Relaxed structures: Immm LiC(011) on Fm-3m RbBr(100)

4 cells of LiC(011) on 2 of RbBr(100), with [01-1] along [001]; the film is strained by −4.3% and −4.5% in the plane and +4.0% along its normal. The learned potential PET-MAD placed the film on the substrate, for up to three pairs of terminations. DFT then relaxed up to 6 Å on each side of the interface, with the rest of the substrate held and the rest of the film rigid, and the same atoms of each slab alone.

The interface (12 Br, 48 C, 48 Li and 12 Rb atoms), relaxed in r2SCAN+rVV10:
120
Lattice="4.8483 4.8483 0 -4.8483 4.8483 0 0 0 53.76" pbc="T T F"
Rb -2.424 2.425 6.762
Rb 2.424 2.424 6.762
Br -0.001 4.847 6.762
Br 4.847 4.847 6.762
Br 2.419 2.424 10.184
Rb -4.837 4.857 10.177
Rb 0.011 4.857 10.177
Br 2.419 7.272 10.184
Br 0 0 13.616
Rb -2.424 2.424 13.616
Rb 2.424 2.424 13.616
Br 0 4.848 13.616
Rb 0 0 17.044
Br -2.424 2.424 17.044
Br 2.424 2.424 17.044
Rb 0 4.848 17.044
Rb 2.41 2.428 20.44
Br -0.022 4.844 20.504
Br 4.827 4.859 20.479
Rb 2.394 7.275 20.499
Br 2.406 2.429 23.797
Rb -0.017 0.03 23.901
Rb -0.058 4.835 23.943
Br 2.357 7.287 23.949
Li -2.207 7.125 26.445
Li -3.288 3.308 26.545
Li 3.757 5.917 26.763
Li 0.217 4.601 26.964
C -0.686 8.566 26.996
C 0.418 2.433 27.139
C -1.954 4.875 27.076
C 1.613 6.018 27.267
C -0.193 9.06 28.033
C 1.03 2.963 28.091
C -1.447 5.452 28.063
C 2.213 6.651 28.159
Li -1.195 3.255 28.632
Li 2.508 4.414 28.609
Li -3.575 5.667 28.565
Li 0.012 6.934 28.587
Li 1.164 3.141 30.283
Li -1.275 5.589 30.267
Li 2.366 6.791 30.317
Li -0.049 9.216 30.256
C -1.006 3.422 30.778
C 2.637 4.611 30.786
C -3.435 5.828 30.788
C 0.189 7.057 30.787
C -0.484 3.931 31.79
C 3.152 5.143 31.79
C -2.908 6.355 31.79
C 0.728 7.567 31.79
Li -0.211 1.816 32.273
Li -2.635 4.241 32.273
Li 1.001 5.453 32.273
Li -1.423 7.877 32.273
Li -0.309 4.149 33.966
Li 3.327 5.361 33.966
Li -2.734 6.573 33.966
Li 0.903 7.785 33.966
C -0.03 2.033 34.453
C -2.455 4.457 34.453
C 1.182 5.669 34.453
C -1.242 8.093 34.453
C 0.482 2.472 35.503
C -1.943 4.896 35.503
C 1.694 6.109 35.503
C -0.73 8.533 35.503
Li -1.67 2.782 35.986
Li 1.966 3.994 35.986
Li -4.094 5.206 35.986
Li -0.458 6.418 35.986
Li 0.656 2.69 37.679
Li -1.768 5.114 37.679
Li 1.868 6.326 37.679
Li -0.556 8.75 37.679
C -1.489 2.998 38.166
C 2.147 4.21 38.166
C -3.913 5.422 38.166
C -0.277 6.634 38.166
C -0.977 3.438 39.215
C 2.659 4.65 39.215
C -3.401 5.862 39.215
C 0.235 7.074 39.215
Li -0.704 1.323 39.699
Li -3.128 3.747 39.699
Li 0.508 4.96 39.699
Li -1.916 7.384 39.699
Li -0.803 3.655 41.391
Li 2.834 4.867 41.391
Li -3.227 6.08 41.391
Li 0.409 7.292 41.391
C -0.524 1.54 41.879
C -2.948 3.964 41.879
C 0.689 5.176 41.879
C -1.735 7.6 41.879
C 0.001 2.059 42.882
C -2.424 4.483 42.882
C 1.213 5.695 42.882
C -1.212 8.119 42.882
Li -2.159 2.327 43.395
Li 1.477 3.539 43.395
Li -4.583 4.751 43.395
Li -0.947 5.963 43.395
Li 0.166 2.214 45.076
Li -2.259 4.638 45.076
Li 1.378 5.85 45.076
Li -1.046 8.274 45.076
C -1.997 2.479 45.593
C 1.639 3.691 45.593
C -4.421 4.903 45.593
C -0.785 6.115 45.593
C -1.438 3.036 46.557
C 2.199 4.248 46.557
C -3.862 5.46 46.557
C -0.226 6.672 46.557
Li 0.009 4.485 46.989
Li 3.645 5.697 46.989
Li -2.415 6.909 46.989
Li 1.221 8.121 46.989

The strained slab of Immm LiC(011) alone (48 C and 48 Li atoms), relaxed in r2SCAN+rVV10:
96
Lattice="4.8483 4.8483 0 -4.8483 4.8483 0 0 0 33.6" pbc="T T F"
Li 0.207 4.631 6.652
Li 3.843 5.843 6.652
Li -2.217 7.055 6.652
Li 1.419 8.268 6.652
C 0.439 2.44 7.091
C -1.985 4.864 7.091
C 1.651 6.076 7.091
C -0.773 8.5 7.091
C 1.003 3.003 8.053
C -1.421 5.427 8.053
C 2.215 6.639 8.053
C -0.209 9.063 8.053
Li -1.172 3.253 8.569
Li 2.464 4.465 8.569
Li -3.596 5.677 8.569
Li 0.04 6.889 8.569
Li 1.159 3.157 10.25
Li -1.265 5.581 10.25
Li 2.371 6.793 10.25
Li -0.053 9.217 10.25
C -1.007 3.415 10.755
C 2.629 4.627 10.755
C -3.431 5.839 10.755
C 0.205 7.051 10.754
C -0.481 3.934 11.76
C 3.155 5.146 11.76
C -2.905 6.358 11.76
C 0.731 7.57 11.76
Li -0.208 1.819 12.243
Li -2.632 4.244 12.243
Li 1.004 5.456 12.243
Li -1.42 7.88 12.243
Li -0.307 4.152 13.936
Li 3.33 5.364 13.936
Li -2.731 6.576 13.936
Li 0.906 7.788 13.936
C -0.027 2.036 14.423
C -2.451 4.46 14.423
C 1.185 5.672 14.423
C -1.239 8.096 14.423
C 0.485 2.475 15.473
C -1.939 4.899 15.473
C 1.697 6.112 15.473
C -0.727 8.536 15.473
Li -1.667 2.785 15.956
Li 1.969 3.997 15.956
Li -4.091 5.209 15.956
Li -0.455 6.421 15.956
Li 0.659 2.693 17.649
Li -1.765 5.117 17.649
Li 1.871 6.329 17.649
Li -0.553 8.753 17.649
C -1.486 3.001 18.136
C 2.15 4.213 18.136
C -3.91 5.425 18.136
C -0.274 6.637 18.136
C -0.974 3.441 19.186
C 2.662 4.653 19.186
C -3.398 5.865 19.186
C 0.238 7.077 19.186
Li -0.701 1.326 19.669
Li -3.125 3.75 19.669
Li 0.511 4.963 19.669
Li -1.913 7.387 19.669
Li -0.8 3.658 21.362
Li 2.837 4.87 21.362
Li -3.224 6.082 21.362
Li 0.412 7.295 21.362
C -0.52 1.543 21.849
C -2.945 3.967 21.849
C 0.692 5.179 21.849
C -1.732 7.603 21.849
C 0.003 2.062 22.852
C -2.421 4.486 22.852
C 1.216 5.698 22.852
C -1.208 8.122 22.852
Li -2.156 2.33 23.365
Li 1.48 3.542 23.365
Li -4.58 4.754 23.365
Li -0.944 5.966 23.365
Li 0.169 2.217 25.046
Li -2.256 4.641 25.046
Li 1.381 5.853 25.046
Li -1.044 8.277 25.046
C -1.994 2.482 25.563
C 1.642 3.694 25.563
C -4.418 4.906 25.563
C -0.782 6.118 25.563
C -1.435 3.039 26.527
C 2.202 4.251 26.527
C -3.859 5.463 26.527
C -0.223 6.675 26.527
Li 0.012 4.488 26.959
Li 3.648 5.7 26.959
Li -2.412 6.912 26.959
Li 1.224 8.124 26.959
